Relaxed crystal structures

Tc2OsC (P-6m2), relaxed in r2SCAN:
{"group": "P-6m2", "cell": {"a": 2.809, "c": 7}, "sites": [["C", "1a", 0, 0, 0], ["Tc", "2h", "1/3", "2/3", 0.1956], ["Os", "1b", 0, 0, 0.5]]}

Tc2OsC (P-6m2), relaxed in PBEsol:
{"group": "P-6m2", "cell": {"a": 2.794, "c": 6.979}, "sites": [["C", "1a", 0, 0, 0], ["Tc", "2h", "1/3", "2/3", 0.1954], ["Os", "1b", 0, 0, 0.5]]}

Cr2Os7C (P-6m2), relaxed in r2SCAN:
{"group": "P-6m2", "cell": {"a": 2.73, "c": 19.731}, "sites": [["C", "1a", 0, 0, 0], ["Cr", "2h", "1/3", "2/3", 0.064], ["Os", "2g", 0, 0, 0.1717], ["Os", "2h", "1/3", "2/3", 0.2811], ["Os", "2g", 0, 0, 0.3901], ["Os", "1d", "1/3", "2/3", 0.5]]}

Tc2Ru2C (P63/mmc), relaxed in r2SCAN:
{"group": "P6_3/mmc", "cell": {"a": 2.785, "c": 18.187}, "sites": [["C", "2c", "1/3", "2/3", 0.25], ["Tc", "4f", "1/3", "2/3", 0.6744], ["Ru", "4f", "1/3", "2/3", 0.0595]]}

Tc2Os2C (P63/mmc), relaxed in r2SCAN:
{"group": "P6_3/mmc", "cell": {"a": 2.79, "c": 18.332}, "sites": [["C", "2c", "1/3", "2/3", 0.25], ["Tc", "4f", "1/3", "2/3", 0.6751], ["Os", "4f", "1/3", "2/3", 0.0593]]}

Tc4Os2CN (P-6m2), relaxed in r2SCAN:
{"group": "P-6m2", "cell": {"a": 2.796, "c": 14.058}, "sites": [["C", "1a", 0, 0, 0], ["Tc", "2h", "1/3", "2/3", 0.0977], ["Os", "2g", 0, 0, 0.2503], ["Tc", "2h", "1/3", "2/3", 0.4015], ["N", "1b", 0, 0, 0.5]]}

Tc4Os4CN (P-6m2), relaxed in PBEsol:
{"group": "P-6m2", "cell": {"a": 2.766, "c": 18.343}, "sites": [["C", "1a", 0, 0, 0], ["Tc", "2h", "1/3", "2/3", 0.0748], ["Os", "2g", 0, 0, 0.1903], ["Os", "2h", "1/3", "2/3", 0.3095], ["Tc", "2g", 0, 0, 0.4248], ["N", "1d", "1/3", "2/3", 0.5]]}

Tc4Os4CN (P-6m2), relaxed in r2SCAN:
{"group": "P-6m2", "cell": {"a": 2.779, "c": 18.4}, "sites": [["C", "1a", 0, 0, 0], ["Tc", "2h", "1/3", "2/3", 0.0749], ["Os", "2g", 0, 0, 0.1902], ["Os", "2h", "1/3", "2/3", 0.3094], ["Tc", "2g", 0, 0, 0.4244], ["N", "1d", "1/3", "2/3", 0.5]]}

Tc4Os4CN (P3m1), relaxed in r2SCAN:
{"group": "P3m1", "cell": {"a": 2.782, "c": 18.377}, "sites": [["C", "1a", 0, 0, 0], ["Tc", "1b", "1/3", "2/3", 0.0742], ["Os", "1a", 0, 0, 0.1915], ["Tc", "1b", "1/3", "2/3", 0.308], ["N", "1a", 0, 0, 0.3834], ["Tc", "1b", "1/3", "2/3", 0.4592], ["Os", "1a", 0, 0, 0.5742], ["Os", "1b", "1/3", "2/3", 0.6921], ["Os", "1a", 0, 0, 0.809], ["Tc", "1b", "1/3", "2/3", 0.9245]]}

Tc4Os4CN (R-3m), relaxed in r2SCAN:
{"group": "R-3m", "cell": {"a": 2.789, "c": 54.783}, "sites": [["C", "3a", 0, 0, 0], ["N", "3b", 0, 0, 0.5], ["Tc", "6c", 0, 0, 0.3578], ["Os", "6c", 0, 0, 0.0631], ["Os", "6c", 0, 0, 0.4366], ["Tc", "6c", 0, 0, 0.1415]]}
